Relaxed structures from a DFT study of H2O adsorbed on bare tetragonal W2N(001), of the β-Mo2N type

They can include metastable forms and reference structures, such as a clean host or a free molecule. Learned potentials proposed many of the starting structures, and made any amorphous part.

A slab (H2N32OW64), relaxed in r2SCAN+rVV10 with the first 48 atoms held:
99
Lattice="12.1025 0 0 0 12.1025 0 0 0 23" pbc="T T F"
W 3.026 0 5
W 9.077 0 5
W 0 3.026 5
W 6.051 3.026 5
W 3.026 6.051 5
W 9.077 6.051 5
W 0 9.077 5
W 6.051 9.077 5
N 4.538 1.513 5.143
N 10.59 1.513 5.143
N 1.513 4.538 5.143
N 7.564 4.538 5.143
N 4.538 7.564 5.143
N 10.59 7.564 5.143
N 1.513 10.59 5.143
N 7.564 10.59 5.143
W 0 0 5.286
W 6.051 0 5.286
W 3.026 3.026 5.286
W 9.077 3.026 5.286
W 0 6.051 5.286
W 6.051 6.051 5.286
W 3.026 9.077 5.286
W 9.077 9.077 5.286
W 1.513 1.513 6.96
W 7.564 1.513 6.96
W 4.538 4.538 6.96
W 10.59 4.538 6.96
W 1.513 7.564 6.96
W 7.564 7.564 6.96
W 4.538 10.59 6.96
W 10.59 10.59 6.96
N 3.026 0 7.103
N 9.077 0 7.103
N 0 3.026 7.103
N 6.051 3.026 7.103
N 3.026 6.051 7.103
N 9.077 6.051 7.103
N 0 9.077 7.103
N 6.051 9.077 7.103
W 4.538 1.513 7.246
W 10.59 1.513 7.246
W 1.513 4.538 7.246
W 7.564 4.538 7.246
W 4.538 7.564 7.246
W 10.59 7.564 7.246
W 1.513 10.59 7.246
W 7.564 10.59 7.246
N 4.54 10.596 9.036
W 0.004 0.001 9.143
N 1.514 1.512 9.08
N 7.559 1.507 9.074
W 3.024 3.023 9.14
N 4.54 4.541 9.073
N 10.588 4.537 9.081
W 0.004 6.055 9.149
W 6.057 6.057 9.139
N 1.521 7.573 9.079
N 7.562 7.566 9.081
W 3.041 9.092 9.14
W 9.073 9.07 9.138
N 10.59 10.589 9.073
W 6.045 12.095 9.119
W 9.069 3.016 9.15
W 9.084 0.006 9.341
W -0.001 3.027 9.346
W 6.055 3.029 9.342
W 3.02 6.046 9.341
W 9.078 6.05 9.346
W 12.1 9.074 9.342
W 6.037 9.086 9.353
W 3.034 12.089 9.354
W 4.555 1.523 10.982
W 10.6 1.51 10.984
W 1.515 4.532 10.982
W 7.56 4.549 10.983
W 4.53 7.546 10.983
W 10.583 7.567 10.981
W 1.497 10.577 10.982
W 7.578 10.605 10.979
W 1.526 1.503 11.086
W 7.595 1.545 11.085
W 4.532 4.525 11.079
W 10.588 4.542 11.085
W 1.484 7.532 11.084
W 7.546 7.587 11.091
W 4.523 10.565 11.114
W 10.587 10.594 11.08
N 6.056 0.003 11.288
N 6.048 6.044 11.341
N 2.999 9.054 11.324
N 9.083 9.077 11.342
N 0 0 11.355
N 3.022 3.024 11.351
N 9.091 3.038 11.369
N 12.09 6.037 11.372
O 4.66 10.504 13.352
H 5.374 9.878 13.552
H 4.956 11.368 13.674

A slab (H2N32OW64), relaxed in r2SCAN+rVV10 with the first 48 atoms held:
99
Lattice="12.1025 0 0 0 12.1025 0 0 0 23" pbc="T T F"
W 3.026 0 5
W 9.077 0 5
W 0 3.026 5
W 6.051 3.026 5
W 3.026 6.051 5
W 9.077 6.051 5
W 0 9.077 5
W 6.051 9.077 5
N 4.538 1.513 5.143
N 10.59 1.513 5.143
N 1.513 4.538 5.143
N 7.564 4.538 5.143
N 4.538 7.564 5.143
N 10.59 7.564 5.143
N 1.513 10.59 5.143
N 7.564 10.59 5.143
W 0 0 5.286
W 6.051 0 5.286
W 3.026 3.026 5.286
W 9.077 3.026 5.286
W 0 6.051 5.286
W 6.051 6.051 5.286
W 3.026 9.077 5.286
W 9.077 9.077 5.286
W 1.513 1.513 6.96
W 7.564 1.513 6.96
W 4.538 4.538 6.96
W 10.59 4.538 6.96
W 1.513 7.564 6.96
W 7.564 7.564 6.96
W 4.538 10.59 6.96
W 10.59 10.59 6.96
N 3.026 0 7.103
N 9.077 0 7.103
N 0 3.026 7.103
N 6.051 3.026 7.103
N 3.026 6.051 7.103
N 9.077 6.051 7.103
N 0 9.077 7.103
N 6.051 9.077 7.103
W 4.538 1.513 7.246
W 10.59 1.513 7.246
W 1.513 4.538 7.246
W 7.564 4.538 7.246
W 4.538 7.564 7.246
W 10.59 7.564 7.246
W 1.513 10.59 7.246
W 7.564 10.59 7.246
N 4.535 10.587 9.036
W 0.003 0.004 9.138
N 1.515 1.512 9.081
N 7.556 1.505 9.079
W 3.023 3.021 9.143
W 9.072 3.021 9.149
N 4.539 4.537 9.073
N 10.591 4.539 9.081
W 0.008 6.059 9.15
W 6.055 6.055 9.137
N 1.519 7.57 9.074
N 7.563 7.566 9.08
W 3.035 9.086 9.119
W 9.072 9.074 9.142
N 10.588 10.59 9.073
W 6.037 12.088 9.136
W 9.081 0.004 9.341
W -0.001 3.027 9.346
W 6.055 3.029 9.342
W 3.02 6.045 9.341
W 9.078 6.05 9.346
W 12.097 9.072 9.341
W 6.042 9.089 9.353
W 3.038 12.093 9.354
W 4.551 1.526 10.981
W 10.597 1.51 10.981
W 1.515 4.529 10.984
W 7.561 4.546 10.981
W 4.524 7.552 10.983
W 10.58 7.567 10.984
W 1.501 10.575 10.983
W 7.578 10.601 10.982
W 1.526 1.495 11.088
W 7.597 1.545 11.084
W 4.537 4.543 11.08
W 10.588 4.537 11.085
W 1.482 7.534 11.084
W 7.545 7.579 11.089
W 4.554 10.604 11.115
W 10.597 10.59 11.079
N 6.074 0.023 11.315
N 12.1 0.001 11.345
N 6.052 6.047 11.343
N 3.019 9.07 11.288
N 9.079 9.079 11.348
N 3.027 3.027 11.351
N 9.091 3.039 11.373
N 12.09 6.039 11.369
O 4.547 10.569 13.356
H 4.827 9.689 13.65
H 3.642 10.699 13.672

A slab (H2N32OW64), relaxed in r2SCAN+rVV10 with the first 48 atoms held:
99
Lattice="12.1025 0 0 0 12.1025 0 0 0 23" pbc="T T F"
W 3.026 0 5
W 9.077 0 5
W 0 3.026 5
W 6.051 3.026 5
W 3.026 6.051 5
W 9.077 6.051 5
W 0 9.077 5
W 6.051 9.077 5
N 4.538 1.513 5.143
N 10.59 1.513 5.143
N 1.513 4.538 5.143
N 7.564 4.538 5.143
N 4.538 7.564 5.143
N 10.59 7.564 5.143
N 1.513 10.59 5.143
N 7.564 10.59 5.143
W 0 0 5.286
W 6.051 0 5.286
W 3.026 3.026 5.286
W 9.077 3.026 5.286
W 0 6.051 5.286
W 6.051 6.051 5.286
W 3.026 9.077 5.286
W 9.077 9.077 5.286
W 1.513 1.513 6.96
W 7.564 1.513 6.96
W 4.538 4.538 6.96
W 10.59 4.538 6.96
W 1.513 7.564 6.96
W 7.564 7.564 6.96
W 4.538 10.59 6.96
W 10.59 10.59 6.96
N 3.026 0 7.103
N 9.077 0 7.103
N 0 3.026 7.103
N 6.051 3.026 7.103
N 3.026 6.051 7.103
N 9.077 6.051 7.103
N 0 9.077 7.103
N 6.051 9.077 7.103
W 4.538 1.513 7.246
W 10.59 1.513 7.246
W 1.513 4.538 7.246
W 7.564 4.538 7.246
W 4.538 7.564 7.246
W 10.59 7.564 7.246
W 1.513 10.59 7.246
W 7.564 10.59 7.246
N 4.534 10.592 9.037
W 0.003 0.001 9.141
N 1.515 1.511 9.081
N 7.557 1.506 9.078
W 3.025 3.022 9.144
W 9.073 3.021 9.149
N 4.54 4.538 9.074
N 10.592 4.54 9.08
W 0.008 6.058 9.149
W 6.057 6.056 9.138
N 1.519 7.57 9.076
N 7.562 7.566 9.08
W 3.034 9.086 9.127
W 9.07 9.072 9.138
N 10.588 10.588 9.073
W 6.037 12.091 9.139
W 9.082 0.005 9.341
W 0 3.027 9.345
W 6.053 3.027 9.342
W 3.021 6.046 9.341
W 9.079 6.05 9.346
W 12.1 9.075 9.342
W 6.04 9.092 9.353
W 3.038 12.093 9.355
W 4.553 1.527 10.981
W 10.598 1.511 10.982
W 1.515 4.529 10.983
W 7.562 4.546 10.982
W 4.526 7.546 10.98
W 10.581 7.568 10.984
W 1.497 10.576 10.982
W 7.582 10.6 10.984
W 1.52 1.504 11.086
W 7.596 1.539 11.084
W 4.533 4.537 11.08
W 10.586 4.539 11.084
W 1.483 7.535 11.085
W 7.545 7.583 11.09
W 4.554 10.593 11.113
W 10.597 10.596 11.08
N 6.067 0.02 11.322
N 6.051 6.045 11.341
N 3.017 9.069 11.302
N 9.083 9.079 11.341
N 0 0.002 11.354
N 3.026 3.024 11.357
N 9.09 3.037 11.371
N 12.09 6.037 11.367
O 4.594 10.47 13.353
H 5.364 9.929 13.586
H 3.816 9.963 13.629

A slab (H2N32OW64), relaxed in rev-vdW-DF2 with the first 48 atoms held:
99
Lattice="12.1522 0 0 0 12.1522 0 0 0 23.0943" pbc="T T F"
W 3.038 0 5.02
W 9.114 0 5.02
W 0 3.038 5.02
W 6.076 3.038 5.02
W 3.038 6.076 5.02
W 9.114 6.076 5.02
W 0 9.114 5.02
W 6.076 9.114 5.02
N 4.557 1.519 5.164
N 10.633 1.519 5.164
N 1.519 4.557 5.164
N 7.595 4.557 5.164
N 4.557 7.595 5.164
N 10.633 7.595 5.164
N 1.519 10.633 5.164
N 7.595 10.633 5.164
W 0 0 5.308
W 6.076 0 5.308
W 3.038 3.038 5.308
W 9.114 3.038 5.308
W 0 6.076 5.308
W 6.076 6.076 5.308
W 3.038 9.114 5.308
W 9.114 9.114 5.308
W 1.519 1.519 6.989
W 7.595 1.519 6.989
W 4.557 4.557 6.989
W 10.633 4.557 6.989
W 1.519 7.595 6.989
W 7.595 7.595 6.989
W 4.557 10.633 6.989
W 10.633 10.633 6.989
N 3.038 0 7.132
N 9.114 0 7.132
N 0 3.038 7.132
N 6.076 3.038 7.132
N 3.038 6.076 7.132
N 9.114 6.076 7.132
N 0 9.114 7.132
N 6.076 9.114 7.132
W 4.557 1.519 7.276
W 10.633 1.519 7.276
W 1.519 4.557 7.276
W 7.595 4.557 7.276
W 4.557 7.595 7.276
W 10.633 7.595 7.276
W 1.519 10.633 7.276
W 7.595 10.633 7.276
N 1.52 1.518 9.123
N 7.591 1.514 9.117
N 4.558 4.558 9.116
N 10.632 4.556 9.122
N 1.524 7.6 9.12
N 7.593 7.597 9.123
N 4.556 10.637 9.081
N 10.633 10.632 9.116
W 0.004 0.001 9.183
W 3.036 3.036 9.179
W 9.108 3.031 9.187
W 0.004 6.079 9.187
W 6.081 6.08 9.18
W 3.048 9.125 9.176
W 9.111 9.108 9.177
W 6.069 12.145 9.166
W 9.121 0.006 9.384
W -0.001 3.038 9.389
W 6.08 3.042 9.386
W 3.034 6.072 9.384
W 9.114 6.075 9.389
W -0.001 9.113 9.386
W 6.064 9.123 9.395
W 3.047 12.141 9.397
W 4.568 1.531 11.044
W 10.64 1.518 11.046
W 1.521 4.551 11.044
W 7.594 4.564 11.046
W 4.548 7.582 11.043
W 10.627 7.597 11.044
W 1.507 10.621 11.042
W 7.61 10.643 11.041
W 1.529 1.51 11.14
W 7.618 1.542 11.138
W 4.554 4.55 11.134
W 10.633 4.561 11.138
W 1.494 7.568 11.137
W 7.579 7.612 11.145
W 10.634 10.638 11.134
W 4.555 10.62 11.166
N 6.084 0.007 11.343
N 0.001 0 11.395
N 3.036 3.039 11.39
N 9.125 3.047 11.405
N 6.074 6.071 11.385
N 12.143 6.065 11.409
N 3.02 9.099 11.357
N 9.12 9.115 11.383
O 4.675 10.548 13.415
H 5.426 9.953 13.624
H 4.919 11.433 13.758

A slab (H2N32OW64), relaxed in vdW-DF2 with the first 48 atoms held:
99
Lattice="12.4571 0 0 0 12.4571 0 0 0 23.6739" pbc="T T F"
W 3.115 0 5.146
W 9.343 0 5.146
W 0 3.115 5.146
W 6.228 3.115 5.146
W 3.115 6.228 5.146
W 9.343 6.228 5.146
W 0 9.343 5.146
W 6.228 9.343 5.146
N 4.671 1.557 5.294
N 10.9 1.557 5.294
N 1.557 4.671 5.294
N 7.786 4.671 5.294
N 4.671 7.786 5.294
N 10.9 7.786 5.294
N 1.557 10.9 5.294
N 7.786 10.9 5.294
W 0 0 5.441
W 6.228 0 5.441
W 3.115 3.115 5.441
W 9.343 3.115 5.441
W 0 6.228 5.441
W 6.228 6.228 5.441
W 3.115 9.343 5.441
W 9.343 9.343 5.441
W 1.557 1.557 7.164
W 7.786 1.557 7.164
W 4.671 4.671 7.164
W 10.9 4.671 7.164
W 1.557 7.786 7.164
W 7.786 7.786 7.164
W 4.671 10.9 7.164
W 10.9 10.9 7.164
N 3.115 0 7.311
N 9.343 0 7.311
N 0 3.115 7.311
N 6.228 3.115 7.311
N 3.115 6.228 7.311
N 9.343 6.228 7.311
N 0 9.343 7.311
N 6.228 9.343 7.311
W 4.671 1.557 7.458
W 10.9 1.557 7.458
W 1.557 4.671 7.458
W 7.786 4.671 7.458
W 4.671 7.786 7.458
W 10.9 7.786 7.458
W 1.557 10.9 7.458
W 7.786 10.9 7.458
W 0.008 0.005 9.337
W 6.241 0.012 9.289
W 6.234 6.236 9.343
N 4.691 10.92 9.346
N 1.556 1.553 9.365
N 7.781 1.553 9.359
W 3.105 3.113 9.415
W 9.338 3.109 9.421
N 4.681 4.679 9.359
N 10.904 4.675 9.361
W 12.453 6.224 9.366
N 1.562 7.791 9.364
N 7.782 7.787 9.363
W 9.343 9.336 9.415
W 3.124 9.352 9.432
N 10.909 10.911 9.358
W 9.354 0.008 9.678
W 6.239 3.127 9.677
W 12.447 3.103 9.681
W 3.106 6.216 9.672
W 9.331 6.217 9.68
W 6.19 9.333 9.688
W 12.441 9.332 9.673
W 3.104 12.419 9.688
W 4.748 1.493 11.309
W 10.968 1.487 11.338
W 1.496 4.725 11.329
W 7.718 4.737 11.339
W 4.723 7.699 11.334
W 10.953 7.724 11.33
W 1.469 10.956 11.335
W 7.72 10.976 11.312
W 1.666 1.631 11.448
W 7.899 1.668 11.444
W 4.573 4.566 11.438
W 10.831 4.6 11.44
W 1.584 7.814 11.436
W 7.853 7.881 11.444
W 10.784 10.792 11.439
W 4.535 10.765 11.468
N 6.217 12.446 11.51
N 6.221 6.216 11.587
N 12.439 6.211 11.637
N 12.443 12.45 11.573
N 3.051 9.277 11.72
N 3.107 3.11 11.751
N 9.361 3.134 11.754
N 9.329 9.327 11.75
O 4.61 10.908 13.788
H 5.531 10.921 14.111
H 4.195 11.738 14.094

A slab (H2N32OW64), relaxed in RPBE with the first 48 atoms held:
99
Lattice="12.2417 0 0 0 12.2417 0 0 0 23.2645" pbc="T T F"
W 3.061 0 5.057
W 9.181 0 5.057
W 0 3.061 5.057
W 6.121 3.061 5.057
W 3.061 6.121 5.057
W 9.181 6.121 5.057
W 0 9.181 5.057
W 6.121 9.181 5.057
N 4.59 1.53 5.202
N 10.712 1.53 5.202
N 1.53 4.59 5.202
N 7.651 4.59 5.202
N 4.59 7.651 5.202
N 10.712 7.651 5.202
N 1.53 10.712 5.202
N 7.651 10.712 5.202
W 0 0 5.347
W 6.121 0 5.347
W 3.061 3.061 5.347
W 9.181 3.061 5.347
W 0 6.121 5.347
W 6.121 6.121 5.347
W 3.061 9.181 5.347
W 9.181 9.181 5.347
W 1.53 1.53 7.04
W 7.651 1.53 7.04
W 4.59 4.59 7.04
W 10.712 4.59 7.04
W 1.53 7.651 7.04
W 7.651 7.651 7.04
W 4.59 10.712 7.04
W 10.712 10.712 7.04
N 3.061 0 7.185
N 9.181 0 7.185
N 0 3.061 7.185
N 6.121 3.061 7.185
N 3.061 6.121 7.185
N 9.181 6.121 7.185
N 0 9.181 7.185
N 6.121 9.181 7.185
W 4.59 1.53 7.329
W 10.712 1.53 7.329
W 1.53 4.59 7.329
W 7.651 4.59 7.329
W 4.59 7.651 7.329
W 10.712 7.651 7.329
W 1.53 10.712 7.329
W 7.651 10.712 7.329
N 1.531 1.529 9.192
N 7.647 1.526 9.186
N 4.591 4.592 9.185
N 10.711 4.59 9.192
N 1.535 7.656 9.188
N 7.649 7.652 9.193
N 4.59 10.714 9.155
N 10.712 10.71 9.185
W 6.113 12.234 9.249
W 0.004 0.002 9.263
W 3.058 3.058 9.259
W 9.177 3.055 9.266
W 0.003 6.124 9.265
W 6.125 6.125 9.261
W 3.071 9.193 9.257
W 9.178 9.175 9.258
W 9.189 0.007 9.457
W -0.001 3.06 9.463
W 6.126 3.066 9.458
W 3.055 6.116 9.457
W 9.181 6.12 9.464
W 6.109 9.192 9.47
W 12.239 9.179 9.458
W 3.07 12.231 9.472
W 4.602 1.542 11.121
W 10.719 1.528 11.123
W 1.533 4.584 11.121
W 7.648 4.599 11.123
W 4.581 7.639 11.119
W 10.704 7.654 11.12
W 1.518 10.7 11.119
W 7.664 10.721 11.12
W 1.543 1.521 11.217
W 7.676 1.557 11.213
W 4.588 4.585 11.21
W 10.712 4.594 11.216
W 1.503 7.621 11.213
W 7.635 7.671 11.221
W 4.588 10.701 11.249
W 10.71 10.716 11.211
N 0.001 0 11.503
N 6.133 0.012 11.451
N 3.059 3.062 11.499
N 9.193 3.071 11.512
N 6.12 6.117 11.495
N 12.232 6.11 11.516
N 3.041 9.165 11.461
N 9.188 9.182 11.493
O 4.675 10.644 13.578
H 5.474 10.118 13.778
H 4.87 11.547 13.894
